Relaxed structures: LaAgOSe

One point defect at a time was put into LaAgOSe: Ag vacancy; La vacancy; H interstitial. The perfect cell has 32 atoms. Its lattice was held, and the atoms relaxed.

LaAgOSe (P4/nmm), relaxed in r2SCAN+rVV10:
{"group": "P4/nmm", "origin": 2, "cell": {"a": 4.113, "c": 9.316}, "sites": [["Ag", "2a", 0.25, 0.75, 0], ["La", "2c", 0.25, 0.25, 0.3703], ["O", "2b", 0.25, 0.75, 0.5], ["Se", "2c", 0.25, 0.25, 0.8028]]}

A neutral Ag vacancy in LaAgOSe (P4/nmm), 32-atom cell, relaxed in r2SCAN:
{"group": "I-4m2", "cell": {"a": 8.258, "c": 18.835}, "sites": [["Ag", "2b", 0, 0, 0.5], ["Ag", "4f", 0, 0.5, 0.0018], ["Ag", "8g", 0.2344, 0.2344, 0], ["La", "8i", 0, 0.2487, 0.8137], ["La", "8i", 0, 0.2522, 0.3147], ["O", "2c", 0, 0.5, 0.25], ["O", "2d", 0, 0.5, 0.75], ["O", "4e", 0, 0, 0.251], ["O", "8h", 0.2499, 0.2501, 0.25], ["Se", "8i", 0, 0.2484, 0.0975], ["Se", "8i", 0, 0.2501, 0.5947]]}

A neutral Ag vacancy in LaAgOSe (P4/nmm), 32-atom cell, relaxed in PBEsol:
{"group": "I-4m2", "cell": {"a": 8.183, "c": 18.308}, "sites": [["Ag", "2a", 0, 0, 0], ["Ag", "4f", 0, 0.5, 0.5018], ["Ag", "8g", 0.2381, 0.2381, 0.5], ["La", "8i", 0, 0.2485, 0.3151], ["La", "8i", 0, 0.2525, 0.8163], ["O", "2c", 0, 0.5, 0.25], ["O", "2d", 0, 0.5, 0.75], ["O", "4e", 0, 0, 0.2488], ["O", "8h", 0.2497, 0.2503, 0.75], ["Se", "8i", 0, 0.2469, 0.5969], ["Se", "8i", 0, 0.25, 0.0954]]}

A neutral Ag vacancy in LaAgOSe (P4/nmm), 32-atom cell, relaxed in r2SCAN+rVV10:
{"group": "I-4m2", "cell": {"a": 8.226, "c": 18.632}, "sites": [["Ag", "2b", 0, 0, 0.5], ["Ag", "4f", 0, 0.5, 0.002], ["Ag", "8g", 0.2355, 0.2355, 0], ["La", "8i", 0, 0.2487, 0.8145], ["La", "8i", 0, 0.2521, 0.3155], ["O", "2c", 0, 0.5, 0.25], ["O", "2d", 0, 0.5, 0.75], ["O", "4e", 0, 0, 0.2511], ["O", "8h", 0.2498, 0.2502, 0.25], ["Se", "8i", 0, 0.2473, 0.0976], ["Se", "8i", 0, 0.2501, 0.5953]]}

A neutral La vacancy in LaAgOSe (P4/nmm), 32-atom cell, relaxed in r2SCAN:
{"group": "I4mm", "cell": {"a": 8.258, "c": 18.835}, "sites": [["Ag", "8d", 0, 0.2493, 0.0014], ["Ag", "8d", 0, 0.2499, 0.501], ["La", "2a", 0, 0, 0.6845], ["La", "4b", 0, 0.5, 0.1875], ["La", "8c", 0.2458, 0.2458, 0.308], ["O", "8d", 0, 0.2444, 0.7457], ["O", "8d", 0, 0.2764, 0.2578], ["Se", "2a", 0, 0, 0.4061], ["Se", "2a", 0, 0, 0.9061], ["Se", "4b", 0, 0.5, 0.4088], ["Se", "8c", 0.2499, 0.2499, 0.0927]]}

A neutral La vacancy in LaAgOSe (P4/nmm), 32-atom cell, relaxed in PBEsol:
{"group": "I4mm", "cell": {"a": 8.183, "c": 18.308}, "sites": [["Ag", "8d", 0, 0.2497, 0.5017], ["Ag", "8d", 0, 0.2497, 0.0008], ["La", "2a", 0, 0, 0.6822], ["La", "4b", 0, 0.5, 0.1857], ["La", "8c", 0.2463, 0.2463, 0.3094], ["O", "8d", 0, 0.2445, 0.7456], ["O", "8d", 0, 0.2756, 0.2575], ["Se", "2a", 0, 0, 0.4056], ["Se", "2a", 0, 0, 0.905], ["Se", "4b", 0, 0.5, 0.4077], ["Se", "8c", 0.2483, 0.2483, 0.0941]]}

A neutral La vacancy in LaAgOSe (P4/nmm), 32-atom cell, relaxed in r2SCAN+rVV10:
{"group": "I4mm", "cell": {"a": 8.226, "c": 18.632}, "sites": [["Ag", "8d", 0, 0.2493, 0.001], ["Ag", "8d", 0, 0.25, 0.5016], ["La", "2a", 0, 0, 0.6836], ["La", "4b", 0, 0.5, 0.1865], ["La", "8c", 0.2458, 0.2458, 0.3086], ["O", "8d", 0, 0.2445, 0.7457], ["O", "8d", 0, 0.2753, 0.2572], ["Se", "2a", 0, 0, 0.4059], ["Se", "2a", 0, 0, 0.9049], ["Se", "4b", 0, 0.5, 0.4079], ["Se", "8c", 0.2486, 0.2486, 0.0939]]}

A neutral H interstitial in LaAgOSe (P4/nmm), 32-atom cell, relaxed in r2SCAN:
33
Lattice="0 8.258 0 -8.258 0 0 4.129 4.129 9.4175" pbc="T T T"
Ag -0.011 0.046 0.015
Ag -4.18 0.051 0
Ag -6.185 2.056 0
Ag -0.017 4.146 0
Ag -6.2 6.227 0.003
Ag -2.083 6.212 0
Se -0.02 2.12 1.865
Se -4.044 2.205 1.946
Se -4.116 6.212 1.865
Se -0.029 6.221 1.853
La -6.025 8.431 3.22
La -6.261 4.232 3.52
La -2.07 8.244 3.473
La -2.086 4.16 3.558
O -6.224 2.083 4.634
O -4.147 8.29 4.609
O -4.205 4.205 4.709
O 1.906 6.352 4.709
H 0.793 7.465 4.709
O 0.08 8.178 4.709
O -2.018 10.276 4.709
O -0.032 4.147 4.808
O -2.083 6.224 4.784
La -4.232 6.261 5.897
La -4.16 10.344 5.86
La 0.014 10.328 5.945
La -0.173 6.025 6.198
Se -2.205 4.044 7.472
Se 2.046 4.116 7.553
Se -2.12 8.278 7.552
Se 2.037 8.287 7.564
Ag 2.031 6.2 9.414
Ag -0.046 8.269 9.402

A neutral H interstitial in LaAgOSe (P4/nmm), 32-atom cell, relaxed in PBEsol:
33
Lattice="0 8.183 0 -8.183 0 0 4.0915 4.0915 9.1538" pbc="T T T"
Ag -4.127 0.036 0
Ag -0.029 0.04 0.023
Ag -6.146 2.054 0
Ag -0.024 4.116 0
Ag -6.152 6.159 0.013
Ag -2.063 6.155 0
Se -0.023 2.101 1.822
Se -4.027 2.169 1.849
Se -4.084 6.154 1.821
Se -0.03 6.163 1.809
La -5.98 8.356 3.1
La -2.067 4.124 3.426
La -6.207 4.188 3.395
La -2.045 8.169 3.356
O -6.164 2.069 4.501
O -4.11 8.219 4.483
O -4.164 4.164 4.577
O 1.878 6.305 4.577
H 0.833 7.35 4.577
O 0.09 8.093 4.577
O -2.011 10.194 4.577
O -0.036 4.11 4.671
O -2.069 6.164 4.652
La -4.124 10.25 5.728
La -4.188 6.207 5.759
La 0.015 10.228 5.798
La -0.173 5.98 6.054
Se -2.169 4.027 7.305
Se 2.029 4.084 7.332
Se -2.101 8.206 7.332
Se 2.02 8.213 7.345
Ag 2.024 6.152 9.141
Ag -0.04 8.212 9.131

A neutral H interstitial in LaAgOSe (P4/nmm), 32-atom cell, relaxed in r2SCAN+rVV10:
33
Lattice="0 8.2261 0 -8.2261 0 0 4.113 4.113 9.3159" pbc="T T T"
Ag -4.162 0.049 0
Ag -0.014 0.046 0.016
Ag -6.163 2.05 0
Ag -0.019 4.132 0
Ag -6.177 6.201 0.003
Ag -2.074 6.187 0
Se -0.027 6.198 1.841
Se -0.022 2.113 1.853
Se -4.03 2.198 1.926
Se -4.099 6.184 1.85
La -6.008 8.394 3.171
La -2.062 8.214 3.421
La -2.075 4.146 3.507
La -6.236 4.213 3.469
O -6.202 2.073 4.583
O -4.132 8.256 4.56
O -4.188 4.188 4.658
O -2.073 6.202 4.733
O 1.897 6.329 4.658
H 0.794 7.432 4.658
O 0.079 8.147 4.658
O -2.011 10.237 4.658
O -0.03 4.132 4.756
La -4.213 6.236 5.847
La -4.146 10.301 5.809
La 0.013 10.288 5.895
La -0.168 6.008 6.145
Se -2.198 4.03 7.39
Se 2.042 4.099 7.466
Se -2.113 8.248 7.463
Se 2.028 8.253 7.475
Ag 2.025 6.177 9.313
Ag -0.046 8.24 9.3
